Relaxed structures from a DFT study of gaseous HfCl4(C2H4); name: tetrachloro(ethylene)hafnium

They can include metastable forms and fragments. An ion may have rearranged or come apart. Learned potentials proposed many of the starting structures.

The neutral form of HfCl4(C2H4) (2 C, 4 Cl, 4 H and 1 Hf atoms, singlet), relaxed in ωB97X-D3(BJ):
11
pbc="F F F"
Hf -0.367 0.462 -1.381
Cl 1.638 -0.604 -1.933
Cl -0.928 1.336 -3.453
Cl -2.212 -0.931 -1.045
Cl -0.255 2.466 -0.169
C 0.997 -0.398 1.165
C -0.295 -0.508 1.471
H 1.504 0.561 1.171
H 1.599 -1.269 0.935
H -0.789 -1.472 1.501
H -0.892 0.358 1.739

The cation of HfCl4(C2H4) (2 C, 4 Cl, 4 H and 1 Hf atoms, charge +1, doublet), relaxed in ωB97X-D3(BJ):
11
pbc="F F F"
Hf 0.057 -1.444 -1.742
Cl 1.99 -1.564 -2.95
Cl -1.746 -2.292 -2.855
Cl 0.293 -2.366 0.359
Cl -0.369 0.885 -1.19
C 0.643 1.177 1.538
C -0.701 1.076 1.178
H 1.141 2.141 1.562
H 1.217 0.289 1.781
H -1.22 0.129 1.273
H -1.304 1.968 1.046

The anion of HfCl4(C2H4) (2 C, 4 Cl, 4 H and 1 Hf atoms, charge -1, doublet), relaxed in ωB97X-D3(BJ):
11
pbc="F F F"
Hf -0.568 0.323 -0.903
Cl -0.871 -2.066 -1.337
Cl 0.549 0.66 -3.015
Cl -2.949 0.7 -0.798
Cl -0.079 2.606 -0.172
C 0.003 -0.336 1.331
C 1.197 -0.345 0.575
H -0.525 -1.263 1.525
H -0.229 0.508 1.971
H 1.885 0.492 0.635
H 1.588 -1.279 0.187

The neutral form of HfCl3(C2H4) (2 C, 3 Cl, 4 H and 1 Hf atoms, doublet), relaxed in ωB97X-D3(BJ):
10
pbc="F F F"
Hf -0.33 0.788 -0.832
Cl 0.083 2.915 0.039
Cl 0.789 0.234 -2.808
Cl -2.632 0.6 -1.252
C -0.352 -0.878 0.801
C 0.996 -0.494 0.667
H -0.721 -1.785 0.328
H -0.958 -0.498 1.621
H 1.682 -1.087 0.07
H 1.443 0.205 1.367

The cation of HfCl3(C2H4) (2 C, 3 Cl, 4 H and 1 Hf atoms, charge +1, singlet), relaxed in ωB97X-D3(BJ):
10
pbc="F F F"
Hf -0.642 0.969 -0.744
Cl -0.415 2.813 0.573
Cl 0.761 0.97 -2.537
Cl -2.797 0.41 -1.221
C -0.13 -0.913 0.848
C 1.14 -0.774 0.421
H -0.774 -1.703 0.464
H -0.502 -0.33 1.695
H 1.551 -1.409 -0.358
H 1.808 -0.033 0.858

The anion of HfCl3(C2H4) (2 C, 3 Cl, 4 H and 1 Hf atoms, charge -1, singlet), relaxed in ωB97X-D3(BJ):
10
pbc="F F F"
Hf -0.231 0.921 -0.593
Cl 1.133 2.859 0.073
Cl 0.421 0.64 -2.899
Cl -2.451 1.714 -0.078
C -0.399 -1.179 0.054
C 0.669 -0.443 0.841
H -0.046 -1.974 -0.606
H -1.274 -1.503 0.621
H 1.703 -0.757 0.685
H 0.475 -0.278 1.902
